Relaxed surfaces of La2Te2O (Pnma)

Miller indices refer to the conventional cell with roughly a = 17.0 Å, b = 4.2 Å, c = 8.1 Å. A slab's termination, or an adsorbate's site, needn't be the most stable one. Unless it was free, the lattice is the bulk crystal's, which may come from another functional.

A (101) slab (16 La, 8 O and 16 Te atoms), relaxed in r2SCAN:
40
Lattice="4.3655 0 0 0 19.2658 0 0 0 31.3309" pbc="T T F"
Te 1.091 6.488 7.966
Te 3.274 13.028 9.219
La 3.274 8.239 9.304
Te 1.091 18.478 10.291
La 3.274 15.923 10.72
La 1.091 5.541 11.054
O 3.274 6.68 11.051
Te 1.091 9.452 11.335
La 1.091 12.75 11.444
O 1.091 15.127 11.568
La 3.274 19.215 12.532
Te 3.274 3.384 12.55
O 3.274 16.87 12.846
O 1.091 6.346 13.22
La 3.274 7.683 13.263
Te 3.274 13.307 13.812
La 1.091 16.023 13.778
La 1.091 4.514 14.754
Te 1.091 19.253 14.831
Te 1.091 9.714 15.109
Te 3.274 6.283 16.222
Te 3.274 16.01 16.499
La 3.274 11.483 16.577
Te 1.091 2.69 17.519
La 3.274 19.24 17.553
La 1.091 8.315 18.068
O 3.274 9.651 18.111
O 1.091 18.393 18.485
Te 1.091 12.613 18.781
La 1.091 16.048 18.799
O 3.274 0.871 19.763
La 3.274 3.247 19.887
Te 3.274 6.545 19.996
O 1.091 9.318 20.28
La 3.274 10.456 20.277
La 1.091 0.075 20.611
Te 3.274 16.785 21.04
La 1.091 7.758 22.026
Te 1.091 2.969 22.112
Te 3.274 9.509 23.365

A (112) slab (32 La, 16 O and 32 Te atoms), relaxed in r2SCAN with the first 30 atoms held:
80
Lattice="11.7418 0 0 3.2461 17.834 0 0 0 26.6784" pbc="T T F"
Te 2.835 9.063 11.484
La 5.814 10.057 11.698
Te 6.77 4.101 11.787
O 9.317 6.701 11.781
O 13.926 15.608 11.836
O 6.432 7.789 12.018
Te 8.979 10.389 12.011
O 5.069 16.715 11.963
La 9.934 4.433 12.101
Te 1.172 5.427 12.315
Te 11.018 1.339 12.809
La 4.474 6.46 12.899
Te 8.666 17.749 12.88
La 2.441 0.924 12.998
La 11.968 16.582 13.099
La 3.781 15.264 13.579
La 10.062 13.088 13.681
La 8.029 7.552 13.779
Te 7.083 14.097 13.799
Te 13.227 12.673 13.87
Te 11.331 8.585 14.364
La 2.568 9.579 14.578
Te 3.524 3.623 14.667
O 6.071 6.223 14.66
O 10.68 15.131 14.716
O 13.565 16.238 14.842
O 3.186 7.311 14.898
Te 5.733 9.911 14.891
La 6.688 3.955 14.98
Te 9.668 4.949 15.194
Te 8.071 13.782 7.756
La 4.935 14.071 8.037
Te 13.602 14.949 7.963
La 10.345 16.052 8.365
La 2.885 8.391 8.503
Te 6.005 9.719 8.49
Te 12.305 10.753 8.785
La 9.105 10.582 8.869
Te 10.157 4.862 8.955
Te 4.6 5.727 9.011
O 13.01 7.062 9.067
O 5.199 15.865 9.121
La 1.569 4.826 9.318
O 9.359 8.449 9.293
O 8.69 17.151 9.319
Te 8.757 0.532 9.776
Te 2.543 1.619 9.806
La 7.681 6.975 10.035
La 5.763 1.401 10.13
La 3.361 16.972 10.275
La 11.218 7.846 10.579
La 6.997 15.898 10.601
La 13.339 13.346 10.742
Te 4.756 13.103 11.008
Te 10.363 14.433 10.956
Te 7.747 0.909 15.671
Te 5.386 17.413 15.722
La 10.906 0.666 15.936
La 1.284 6.166 16.1
La 8.752 15.948 16.078
La 12.388 14.874 16.403
La 6.74 12.611 16.548
La 4.821 7.037 16.644
Te 9.96 12.393 16.872
Te 3.746 13.48 16.902
O 3.144 5.563 17.385
La 10.934 9.186 17.36
O 7.059 14.695 17.36
O 11.234 6.95 17.611
O 10.55 15.981 17.558
Te 7.903 8.285 17.668
Te 2.346 9.15 17.723
La 3.397 3.43 17.809
Te 11.939 3.259 17.893
Te 6.498 4.293 18.188
La 9.618 5.621 18.175
La 5.404 15.794 18.313
La 10.813 17.775 18.641
Te 13.888 16.897 18.715
Te 4.432 0.23 18.922
